Relaxed surfaces of LiTl11Pa4F32 (Imm2)

Miller indices refer to the conventional cell with roughly a = 12.4 Å, b = 12.4 Å, c = 12.4 Å. A slab's termination, or an adsorbate's site, needn't be the most stable one. Unless it was free, the lattice is the bulk crystal's, which may come from another functional.

A (111) slab (96 F, 3 Li, 12 Pa and 33 Tl atoms), relaxed in r2SCAN with the first 48 atoms held:
144
Lattice="17.225 0 0 -8.5128 15.0642 0 0 0 25.3288" pbc="T T F"
F 0.241 7.424 11.322
F -4.343 15.005 11.283
F 4.428 14.939 11.36
F 8.985 7.258 11.462
F 11.046 4.061 11.776
F 10.606 11.475 11.848
F 2.641 3.939 11.853
Li 9.695 5.479 11.879
F 4.546 7.024 11.894
F 13.087 7.023 11.926
F 1.965 11.421 11.896
F 8.695 14.553 11.931
F 6.215 3.81 12.007
F 14.769 3.827 12.028
F 6.955 11.368 11.987
F 0.074 14.498 11.964
F -1.559 11.268 12.113
Tl 2.082 1.211 12.539
Tl 2.394 8.675 12.526
Tl 10.694 1.267 12.578
Pa 12.965 4.952 12.634
Tl 11.006 8.834 12.637
Tl 4.496 12.478 12.643
Pa 8.77 12.485 12.633
Tl 15.086 1.067 12.686
Tl 0.099 4.923 12.677
Pa 4.458 4.927 12.67
Pa 0.199 12.424 12.72
Tl -4.146 12.461 12.667
Tl 6.474 1.179 12.763
Tl -1.888 8.633 12.816
Tl 6.725 8.577 12.778
F 11.046 6.066 13.173
F 12.782 2.885 13.334
F 2.641 6.036 13.315
F -6.619 13.571 13.308
F 4.329 2.836 13.423
F 8.853 10.397 13.394
F 1.965 13.545 13.376
F -2.456 5.91 13.48
F 6.215 5.936 13.488
F 6.955 13.478 13.457
F 0.372 10.323 13.598
F -1.559 13.395 13.594
F -0.025 2.421 14.046
F 8.595 2.434 13.983
F -4.067 9.999 13.967
F 4.475 9.969 13.979
F -3.693 14.429 7.276
F 1.456 6.542 7.832
F 8.526 8.716 7.755
F 13.22 1.556 7.891
F 3.2 13.997 7.945
F -1.55 6.624 8.007
F -0.056 9.202 8.008
F 10.288 6.362 8.103
F 6.208 14.024 8.072
F 4.337 1.956 8.291
F 7.198 6.157 8.31
F -6.355 14.42 8.379
F 0.194 2.286 8.722
Tl -1.943 3.471 8.886
Li 0.854 0.672 9.006
Tl 2.235 3.838 8.967
Pa 4.115 0.008 9.106
Tl 10.809 3.459 9.124
Pa 0.051 7.422 9.13
Pa 8.753 7.257 9.225
Tl 2.486 11.141 9.241
Tl -6.282 11.194 9.204
Tl 0.31 14.937 9.249
Pa 4.657 14.921 9.156
Tl 4.473 7.536 9.25
Tl -4.181 7.609 9.262
Tl 6.543 11.078 9.289
Tl 6.758 3.476 9.41
Tl -2.146 11.069 9.357
F 6.173 0.403 9.592
F -4.222 12.969 9.587
F 11.324 0.921 9.7
F 1.916 8.453 9.677
F 10.401 8.574 9.728
F 0.025 5.328 9.789
F 14.857 0.99 9.947
F 2.414 1.283 9.92
F 4.629 12.82 9.874
F 7.04 8.333 9.996
F -1.714 8.458 9.976
F 8.816 2.19 10.053
F 8.957 5.192 10.119
F 4.446 9.888 10.099
F -4.259 10.001 10.122
F 4.542 4.937 10.461
F 13.038 4.934 10.456
F 0.079 12.395 10.511
F 8.708 12.434 10.458
F 12.794 5.015 14.793
F 8.854 12.503 14.82
F 4.325 4.938 14.872
F 0.108 7.565 14.907
F 0.32 12.452 14.905
Li 0.503 9.313 15.129
F 8.666 7.585 15.186
F -4.081 14.997 15.193
F 4.531 15.012 15.259
F 10.507 1.447 15.385
F 0.101 4.608 15.417
F 11.33 8.967 15.428
F 2.374 9.238 15.444
F -4.103 12.117 15.42
F 1.845 1.425 15.506
F 6.877 1.388 15.515
F 8.747 4.559 15.469
F 4.414 12.094 15.459
F 6.153 8.916 15.57
F -2.159 9.244 15.595
F 15.557 1.344 15.685
Tl 2.158 6.318 16.007
Tl 10.67 6.355 16.022
Tl -6.13 13.857 16.048
Tl 4.381 2.29 16.109
Tl 12.97 2.295 16.082
Pa 8.706 2.487 16.149
Tl 6.715 6.269 16.078
Tl -1.851 6.427 16.066
Tl 8.752 9.895 16.104
Tl 2.403 13.845 16.117
Tl 6.49 13.783 16.134
Pa 0.093 2.527 16.236
Pa -4.107 10.047 16.188
Pa 4.346 10.021 16.175
Tl -2.05 13.813 16.181
F 4.166 8.191 17.213
F -5.735 10.901 17.228
F 8.755 0.723 17.309
F 10.256 3.308 17.323
F 7.195 3.358 17.333
F -1.425 3.508 17.32
F 1.666 3.502 17.261
F -4.071 8.232 17.259
F 5.88 10.843 17.36
F 2.996 10.955 17.464
F 0.192 0.949 17.604
F -2.883 11.003 17.578

A (100) slab (64 F, 2 Li, 8 Pa and 22 Tl atoms), relaxed in r2SCAN with the first 40 atoms held:
96
Lattice="12.1092 0 0 0 12.2502 0 0 0 27.7919" pbc="T T F"
F 1.466 1.832 12.028
F 10.643 1.832 12.028
F 4.074 1.695 12.102
F 8.035 1.695 12.102
F 4.326 4.24 12.075
F 7.783 4.24 12.075
F 1.785 4.388 12.1
F 10.324 4.388 12.1
F 1.797 7.863 12.092
F 10.312 7.863 12.092
F 4.347 8.011 12.084
F 7.762 8.011 12.084
F 1.693 10.413 12.101
F 10.416 10.413 12.101
F 4.239 10.582 12.083
F 7.87 10.582 12.083
Tl 0 9.103 13.828
Tl 6.055 9.351 13.799
Tl 3.232 6.121 13.93
Tl 8.878 6.121 13.93
Tl 2.823 12.246 13.862
Tl 9.286 12.246 13.862
Tl 6.055 2.978 13.964
Tl 0 3.226 13.993
F 4.258 1.738 15.7
F 7.851 1.738 15.7
F 1.707 1.886 15.708
F 10.402 1.886 15.708
F 4.362 4.287 15.691
F 7.747 4.287 15.691
F 1.815 4.457 15.709
F 10.294 4.457 15.709
F 1.981 7.821 15.69
F 10.129 7.821 15.69
F 1.729 10.365 15.717
F 10.38 10.365 15.717
F 4.27 10.513 15.692
F 7.839 10.513 15.692
F 4.589 7.957 15.764
F 7.52 7.957 15.764
Tl 2.781 0.117 8.041
Tl 9.328 0.117 8.041
Tl 6.055 9.192 8.101
Tl 0 9.3 8.098
F 4.088 1.57 9.521
F 8.022 1.57 9.521
F 1.633 4.142 9.547
F 10.477 4.142 9.547
F 4.229 4.156 9.535
F 7.88 4.156 9.535
F 4.304 8.038 9.528
F 7.805 8.038 9.528
F 1.674 8.063 9.53
F 10.435 8.063 9.53
F 1.733 10.586 9.537
F 4.294 10.574 9.488
F 7.815 10.574 9.488
F 10.376 10.586 9.537
F 1.528 1.553 9.598
F 10.582 1.553 9.598
Tl 6.055 5.83 10.602
Li 0 1.338 10.748
Tl 0 6.007 10.658
Tl 6.055 0.147 10.834
Pa 2.932 3.031 10.788
Pa 9.177 3.031 10.788
Pa 3.006 9.227 10.85
Pa 9.104 9.227 10.85
Pa 3.049 3.102 16.942
Pa 9.06 3.102 16.942
Tl 0 6.272 16.958
Li 6.055 7.463 17.044
Pa 3.122 9.156 17.004
Pa 8.987 9.156 17.004
Tl 6.055 12.132 17.134
Tl 0 11.955 17.19
F 4.527 7.678 18.194
F 7.582 7.678 18.194
F 4.422 10.267 18.245
F 7.687 10.267 18.245
F 1.75 1.913 18.264
F 4.38 1.938 18.262
F 7.729 1.938 18.262
F 10.359 1.913 18.264
F 1.761 4.449 18.304
F 10.348 4.449 18.304
F 4.321 4.461 18.255
F 7.788 4.461 18.255
F 1.967 7.695 18.271
F 10.142 7.695 18.271
F 1.826 10.281 18.257
F 10.284 10.281 18.257
Tl 0 3.066 19.691
Tl 6.055 3.175 19.694
Tl 3.273 6.242 19.751
Tl 8.836 6.242 19.751

A (211) slab (96 F, 3 Li, 12 Pa and 33 Tl atoms), relaxed in r2SCAN with the first 63 atoms held:
144
Lattice="10.6003 0 0 -0.162 17.2243 0 0 0 30.5159" pbc="T T F"
F 4.181 0.065 11.915
F 7.85 6.254 12.307
F 7.695 14.657 12.43
F 7.636 2.528 12.544
F 7.577 11.082 12.561
Tl 10.444 14.93 12.567
Tl 0.038 6.319 12.724
Tl 10.429 1.986 12.826
Tl 10.308 10.598 12.771
F 2.787 6.745 12.861
F 2.638 15.385 12.888
F 2.551 1.682 13.041
F 2.605 10.395 12.956
F 6.325 4.503 13.504
F 6.157 12.955 13.555
Pa 3.46 8.588 13.937
Tl 3.41 12.862 13.944
F 5.661 0.079 13.978
Tl 3.467 4.279 13.961
F 1.239 8.483 13.959
F 5.643 8.683 13.964
Pa 3.293 17.157 13.999
F 1.022 16.963 14.127
F 0.713 4.173 14.366
F 0.599 12.856 14.368
F 4.276 6.759 14.936
F 4.105 10.409 15.045
F 4.147 15.399 14.991
F 4.062 1.697 15.147
Tl 7.083 6.598 15.112
Tl 6.86 10.816 15.202
Tl 7.042 15.21 15.167
Tl 7.02 2.205 15.313
F 9.947 14.886 15.342
F 9.889 6.065 15.375
F 9.75 2.489 15.477
F 9.678 11.16 15.502
Li 0.636 16.249 15.912
F 2.729 8.497 16.035
F 2.446 16.976 16.112
F 2.202 4.187 16.441
Pa -0.081 12.972 16.449
F 8.335 13.134 16.419
Pa -0.034 4.254 16.474
F 8.342 4.362 16.487
Tl -0.082 8.613 16.479
F 2.109 12.87 16.471
F 7.817 0.091 16.881
F 7.703 8.711 16.936
F 0.772 14.9 17.328
F 0.779 6.079 17.451
F 0.66 2.503 17.582
Tl 3.528 6.352 17.588
F 0.557 11.174 17.565
Tl 3.56 14.965 17.745
Tl 3.392 2.019 17.792
Tl 3.35 10.632 17.847
F 6.322 6.806 17.909
F 6.309 15.391 17.882
F 6.289 1.817 17.977
F 6.073 10.328 18.062
F 9.847 13.149 18.525
F 9.841 4.377 18.576
F 9.727 16.15 7.346
F 0.893 8.848 7.727
F 9.82 1.954 7.772
Tl 7.197 2.456 7.806
F 9.405 6.911 7.932
F 9.108 10.281 7.923
Tl 6.554 10.637 8.08
F 1.7 0.381 8.256
Pa 10.325 0.181 8.935
F 8.124 0.34 8.931
Pa 9.902 8.606 9.038
Tl 10.418 12.887 9.116
Tl 0.094 4.429 9.217
F 7.642 8.544 9.241
F 7.886 4.343 9.392
F 7.597 12.591 9.375
F 0.442 15.547 9.683
F 0.669 7.188 9.947
F 0.506 1.852 10.133
F 0.258 10.253 10.072
F 6.352 2.546 10.28
Tl 3.197 14.875 10.327
Tl 3.239 2.325 10.441
F 6.293 6.147 10.427
Tl 3.393 6.371 10.362
Tl 3.143 10.886 10.446
F 6.17 14.543 10.376
F 5.999 11.01 10.512
F 1.688 12.952 10.851
F 1.921 4.396 11.002
Li 7.366 7.645 10.976
F 9.466 17.116 11.011
F 9.206 8.358 11.138
F 4.84 4.274 11.411
Pa 7.046 4.328 11.445
F 9.126 12.777 11.39
Tl 6.72 17.135 11.412
F 9.261 4.22 11.509
Pa 6.872 12.825 11.464
F 4.606 12.879 11.482
F 4.114 8.65 11.858
F 4.601 8.473 18.769
Pa 6.895 8.566 19.021
F 9.164 8.566 18.989
Tl 7.148 12.841 19.033
F 4.742 17.123 18.997
F 9.164 17.082 18.966
Pa 6.975 17.216 18.96
Tl 7.158 4.256 19.087
F 4.399 12.841 19.32
F 4.35 4.422 19.397
F 1.81 0.118 19.511
F 1.804 8.876 19.599
F 7.926 1.741 19.947
Tl 0.274 6.738 20.022
Tl 0.232 15.318 19.987
Tl 0.171 1.994 20.069
Tl 0.052 10.586 20.138
F 7.622 15.347 20.1
F 7.666 6.891 20.234
F 7.584 10.205 20.192
Li 3.537 8.545 20.325
F 3.173 6.553 20.448
F 2.908 14.658 20.426
F 2.893 2.749 20.665
F 5.722 8.401 20.948
F 3.748 10.758 20.877
F 6.217 17.202 21.06
Tl 3.57 0.076 21.301
F 1.673 12.529 21.308
Pa 3.777 12.855 21.424
Pa 3.661 4.639 21.478
F 5.846 4.746 21.547
F 5.945 12.827 21.537
F 1.58 4.828 21.807
F 4.386 14.681 22.504
Tl 6.877 15.23 22.555
Tl 6.618 6.919 22.739
F 4.096 6.182 22.914
F 3.949 3.325 23.057
F 3.579 12.199 23.368

A (101) slab (64 F, 2 Li, 8 Pa and 22 Tl atoms), relaxed in r2SCAN with the first 52 atoms held:
96
Lattice="10.6003 0 0 -3.6838 9.9396 0 0 0 32.9384" pbc="T T F"
Tl -3.678 9.935 11.964
Tl 6.997 2.508 12.149
Tl -0.112 7.454 12.108
Tl 3.338 5.054 12.16
F 2.8 0.226 12.471
F 7.678 7.236 12.471
F 4.181 2.361 12.593
F 6.156 5.199 12.593
F 1.184 0.962 14.337
Pa 3.455 1.194 14.325
Tl -0.171 3.559 14.35
F -1.413 6.185 14.293
Pa 6.997 6.285 14.325
F 6.425 8.495 14.337
Tl 3.52 8.864 14.35
F 0.625 9.115 14.293
F 5.661 1.331 14.38
F 2.551 3.188 14.382
F 7.636 4.169 14.38
F 4.814 6.44 14.382
Li -2.886 9.384 15.517
F -2.75 7.504 16.057
F -1.076 9.911 16.057
F 4.062 2.137 16.206
F 6.325 5.388 16.206
Tl 3.467 4.964 16.488
Tl 0.038 7.35 16.451
Tl 7.02 2.491 16.606
F 0.713 4.668 16.784
F 2.787 7.648 16.784
F -0.85 2.654 16.892
F 4.133 9.814 16.892
F 2.202 3.632 18.582
Pa -0.034 3.673 18.643
F -0.711 5.791 18.61
F 4.276 6.612 18.582
F 1.239 8.594 18.61
Pa 3.46 8.695 18.643
F 6.289 0.811 18.709
Tl 3.392 1.079 18.652
F 0.66 1.603 18.715
F 8.342 3.761 18.709
Tl 7.083 6.384 18.652
F 5.643 8.764 18.715
F 0.779 4.755 20.409
F 2.729 7.557 20.409
F -0.759 2.717 20.52
F 4.105 9.707 20.52
Tl 3.528 4.921 20.665
Tl 7.094 2.44 20.809
Tl -0.082 7.433 20.85
Tl 10.543 0.04 20.861
Tl 8.248 1.637 7.89
F -0.306 4.015 8.011
Tl 1.138 6.584 7.964
F 3.045 8.831 8.011
F -0.155 1.733 9.258
F 5.237 9.482 9.258
F 1.816 4.517 9.431
F 3.313 6.667 9.431
F 6.47 0.903 9.832
F 8.318 3.559 9.832
F -0.745 5.835 9.93
F 1.186 8.611 9.93
Pa -0.055 3.702 10.138
Pa 3.426 8.705 10.138
Tl 3.63 1.289 10.194
Tl 6.969 6.088 10.194
F 1.571 2.503 11.064
F 5.115 7.597 11.064
F -0.971 2.628 11.873
F 4.115 9.937 11.873
F 0.571 4.852 11.959
F 2.566 7.718 11.959
F 4.093 2.353 21
F 6.132 5.284 21
F -2.68 7.283 21.14
F -0.844 9.922 21.14
F 5.517 0.535 22.139
F 8.332 4.581 22.139
F 1.433 1.705 22.426
F 5.816 8.004 22.426
Pa 3.549 1.243 22.846
Tl 0.171 3.943 22.838
Pa 6.984 6.18 22.846
Tl 3.279 8.409 22.838
F 3.193 3.458 23.213
F 4.783 5.744 23.213
F -1.524 6.667 23.46
F 0.136 9.051 23.46
Li 4.831 4.014 24.034
F 5.027 2.103 24.183
F 6.691 4.495 24.183
F 2.515 0.906 24.71
F 6.941 7.267 24.71
Tl -1.291 8.274 25.422
